Relaxed crystal structures

Bi2Mo3O12 (Pba2), relaxed in r2SCAN:
{"group": "Pba2", "cell": {"a": 10.458, "b": 10.509, "c": 10.868}, "sites": [["Bi", "4c", 0.1943, 0.5029, 0.7376], ["Bi", "4c", 0.4986, 0.3062, 0.2636], ["Mo", "4c", 0.2029, 0.4876, 0.3542], ["Mo", "4c", 0.0055, 0.2054, 0.6463], ["Mo", "4c", 0.2409, 0.2449, -0.0001], ["O", "4c", 0.1863, 0.4977, 0.5133], ["O", "4c", 0.4755, 0.3059, 0.4885], ["O", "4c", 0.1333, 0.0146, 0.3126], ["O", "4c", 0.485, 0.1324, 0.6943], ["O", "4c", 0.1666, 0.164, 0.6786], ["O", "4c", 0.1637, 0.3296, 0.309], ["O", "4c", 0.397, 0.3923, 0.7254], ["O", "4c", 0.394, 0.1021, 0.2824], ["O", "4c", 0.1223, 0.177, 0.0959], ["O", "4c", 0.3096, 0.1241, 0.9066], ["O", "4c", 0.3574, 0.3178, 0.092], ["O", "4c", 0.1691, 0.3585, 0.9045]]}

K3Bi2V3O12 (C2/c), relaxed in r2SCAN:
{"group": "C2/c", "cell": {"a": 13.949, "b": 13.832, "c": 7.123, "beta": 113.09}, "sites": [["K", "4b", 0.5, 0, 0], ["K", "4e", 0, 1.0163, 0.25], ["K", "4e", 0, 0.2742, 0.25], ["Bi", "8f", 0.2655, 0.6456, 0.346], ["V", "4e", 0, 0.7559, 0.25], ["V", "8f", 0.241, 0.8891, 0.1372], ["O", "8f", 0.4291, 0.6687, 0.5469], ["O", "8f", 0.0746, 0.684, 0.1712], ["O", "8f", 0.3239, 0.6652, 0.0985], ["O", "8f", 0.1473, 0.4365, 0.3554], ["O", "8f", 0.2654, 0.8082, 0.344], ["O", "8f", 0.3348, 0.4804, 0.3419]]}

K3Bi2(AsO4)3 (C2/c), relaxed in r2SCAN:
{"group": "C2/c", "cell": {"a": 14.01, "b": 13.782, "c": 7.026, "beta": 114.52}, "sites": [["K", "4b", 0.5, 0, 0], ["K", "4e", 0, 0.0177, 0.25], ["K", "4e", 0, 0.2771, 0.25], ["Bi", "8f", 0.2639, 0.6447, 0.3346], ["As", "4e", 0, 0.7562, 0.25], ["As", "8f", 0.2429, 0.8921, 0.1398], ["O", "8f", 0.4322, 0.6661, 0.5484], ["O", "8f", 0.0739, 0.6852, 0.1705], ["O", "8f", 0.328, 0.6657, 0.0916], ["O", "8f", 0.1464, 0.4346, 0.365], ["O", "8f", 0.2699, 0.8124, 0.3435], ["O", "8f", 0.332, 0.4814, 0.3307]]}

BiAlTeO6 (P-31c), relaxed in HSEsol:
{"group": "P-31c", "cell": {"a": 5.034, "c": 9.965}, "sites": [["Bi", "2b", 0, 0, 0], ["Al", "2c", "1/3", "2/3", 0.25], ["Te", "2d", "2/3", "1/3", 0.25], ["O", "12i", 0.3723, -0.0012, 0.1448]]}

Ca2BiVO6 (Cmc21), relaxed in HSEsol:
{"group": "Cmc2_1", "cell": {"a": 8.81, "b": 11.861, "c": 5.485}, "sites": [["Bi", "4a", 0, 0.09, 0.25], ["Ca", "8b", 0.303, 0.1067, 0.7652], ["V", "4a", 0.5, 0.1839, 0.3144], ["O", "8b", 0.1515, -0.0042, 0.0111], ["O", "8b", 0.3449, 0.248, 0.431], ["O", "4a", 0.5, 0.055, 0.4478], ["O", "4a", 0.5, 0.1813, 1.0048]]}

NaCaBiMoO6 (Pna21), relaxed in r2SCAN:
{"group": "Pna2_1", "cell": {"a": 12.574, "b": 8.929, "c": 5.626}, "sites": [["Bi", "4a", 0.0813, 0.0064, 0.25], ["Ca", "4a", 0.0866, 0.3094, 0.7576], ["Na", "4a", 0.1124, 0.7157, 0.7575], ["Mo", "4a", 0.184, 0.5093, 0.2926], ["O", "4a", 0.9953, 0.1483, 0.0035], ["O", "4a", 0.9998, 0.8478, 0.0086], ["O", "4a", 0.2348, 0.3416, 0.4109], ["O", "4a", 0.2662, 0.6598, 0.3796], ["O", "4a", 0.0588, 0.5299, 0.4356], ["O", "4a", 0.1716, 0.5012, -0.0214]]}

NaCaBiWO6 (Pna21), relaxed in r2SCAN:
{"group": "Pna2_1", "cell": {"a": 12.632, "b": 8.944, "c": 5.636}, "sites": [["Bi", "4a", 0.0807, 0.0072, 0.25], ["Ca", "4a", 0.0857, 0.3087, 0.7577], ["Na", "4a", 0.1123, 0.7157, 0.7575], ["W", "4a", 0.1847, 0.5088, 0.2896], ["O", "4a", 0.9947, 0.1479, 0.0037], ["O", "4a", 1.0006, 0.8479, 0.0086], ["O", "4a", 0.2346, 0.3392, 0.4063], ["O", "4a", 0.2688, 0.6585, 0.3751], ["O", "4a", 0.06, 0.5317, 0.4352], ["O", "4a", 0.1704, 0.5006, -0.0254]]}

KSrBiMoO6 (Pna21), relaxed in HSEsol:
{"group": "Pna2_1", "cell": {"a": 13.01, "b": 9.834, "c": 5.749}, "sites": [["Bi", "4a", 0.0738, 0.0045, 0.25], ["Sr", "4a", 0.0933, 0.2916, 0.7617], ["K", "4a", 0.1274, 0.7188, 0.752], ["Mo", "4a", 0.1778, 0.5075, 0.287], ["O", "4a", 0.9976, 0.1326, 0.0012], ["O", "4a", -0.0016, 0.8646, 0.0087], ["O", "4a", 0.2117, 0.3558, 0.4266], ["O", "4a", 0.2616, 0.6377, 0.371], ["O", "4a", 0.0545, 0.5505, 0.383], ["O", "4a", 0.1794, 0.4844, -0.0149]]}

LiCaBiMoO6 (Pna21), relaxed in HSEsol:
{"group": "Pna2_1", "cell": {"a": 12.634, "b": 8.503, "c": 5.542}, "sites": [["Bi", "4a", 0.0812, 0.0012, 0.25], ["Ca", "4a", 0.0684, 0.3426, 0.75], ["Li", "4a", 0.0955, 0.7533, 0.7565], ["Mo", "4a", 0.1991, 0.5539, 0.2344], ["O", "4a", 0.9978, 0.1549, 0.0039], ["O", "4a", 0.0012, 0.8433, 0.0032], ["O", "4a", 0.2855, 0.3991, 0.2715], ["O", "4a", 0.2648, 0.7301, 0.2911], ["O", "4a", 0.0883, 0.5295, 0.4279], ["O", "4a", 0.1484, 0.5577, -0.0609]]}

LiSrBiMoO6 (Pna21), relaxed in r2SCAN:
{"group": "Pna2_1", "cell": {"a": 13.058, "b": 8.928, "c": 5.635}, "sites": [["Bi", "4a", 0.0784, 0.0011, 0.25], ["Sr", "4a", 0.0734, 0.3449, 0.7469], ["Li", "4a", 0.1006, 0.7747, 0.7578], ["Mo", "4a", 0.1986, 0.5679, 0.2237], ["O", "4a", 0.9946, 0.1508, 0.0058], ["O", "4a", 0.004, 0.8492, -0.0005], ["O", "4a", 0.2902, 0.4273, 0.2609], ["O", "4a", 0.2515, 0.7417, 0.3059], ["O", "4a", 0.0879, 0.5242, 0.3979], ["O", "4a", 0.1567, 0.5788, -0.076]]}

LiSrBiMoO6 (R3), relaxed in r2SCAN:
{"group": "R3", "cell": {"a": 5.583, "c": 14.017}, "sites": [["Mo", "3a", 0, 0, 0.008], ["Li", "3a", 0, 0, 0.5209], ["Bi", "3a", 0, 0, 0.2929], ["Sr", "3a", 0, 0, 0.774], ["O", "9b", 0.1082, 0.3292, 0.0788], ["O", "9b", -0.0695, -0.3076, -0.0751]]}

LiSrBiMoO6 (P21), relaxed in r2SCAN:
{"group": "P2_1", "cell": {"a": 5.545, "b": 6.246, "c": 7.671, "beta": 90.15}, "sites": [["Bi", "2a", 0.7829, 0.075, 0.9528], ["Sr", "2a", 0.7821, 0.89, 0.4703], ["Li", "2a", 0.7639, 0.5366, 0.7706], ["Mo", "2a", 0.2773, -0.066, 0.7267], ["O", "2a", 0.8403, 0.4152, 0.001], ["O", "2a", 0.6862, 0.4767, 0.505], ["O", "2a", 0.4207, 0.1889, 0.7985], ["O", "2a", 0.0667, 0.6941, 0.7107], ["O", "2a", 0.9603, 0.1178, 0.7108], ["O", "2a", 0.5424, 0.7751, 0.7748]]}

LiSrBiMoO6 (P21/m), relaxed in r2SCAN:
{"group": "P2_1/m", "cell": {"a": 7.364, "b": 5.647, "c": 8.295, "beta": 109.82}, "sites": [["Li", "2e", 0.1502, 0.25, 0.3274], ["Sr", "2e", 0.753, 0.25, 0.9043], ["Bi", "2e", 0.5984, 0.25, 0.4397], ["Mo", "2e", 0.1708, 0.25, 0.7815], ["O", "2e", 0.1439, 0.25, 0.5641], ["O", "2e", 0.4152, 0.25, 0.9143], ["O", "4f", 0.0542, 0.0011, 0.8353], ["O", "4f", 0.358, 0.004, 0.3489]]}

NaCaBiMoO6 (P21), relaxed in r2SCAN:
{"group": "P2_1", "cell": {"a": 7.438, "b": 5.651, "c": 8.825, "beta": 118.56}, "sites": [["Bi", "2a", 0.1547, 0.25, 0.072], ["Ca", "2a", 0.1303, 0.7647, 0.3834], ["Na", "2a", 0.2448, 0.7434, 0.8352], ["Mo", "2a", 0.3825, 0.271, 0.6854], ["O", "2a", 0.9856, 0.0019, 0.1439], ["O", "2a", 0.0075, 0.0102, 0.8499], ["O", "2a", 0.5594, 0.3384, 0.6133], ["O", "2a", 0.4849, 0.3479, 0.903], ["O", "2a", 0.1523, 0.4415, 0.5707], ["O", "2a", 0.3157, 0.9674, 0.6536]]}

NaCaBiMoO6 (P21), relaxed in r2SCAN:
{"group": "P2_1", "cell": {"a": 5.504, "b": 5.921, "c": 7.971, "beta": 88.73}, "sites": [["Bi", "2a", 0.7286, 0.075, 0.9957], ["Ca", "2a", 0.7626, 0.9669, 0.5063], ["Na", "2a", 0.7489, 0.5337, 0.752], ["Mo", "2a", 0.2366, 1.0338, 0.7319], ["O", "2a", 0.8834, 0.4842, 0.0312], ["O", "2a", 0.6244, 0.5979, 0.4764], ["O", "2a", 0.3988, 0.3199, 0.8222], ["O", "2a", 0.0943, 0.7654, 0.672], ["O", "2a", 0.968, 0.2097, 0.6897], ["O", "2a", 0.5469, 0.8813, 0.7959]]}
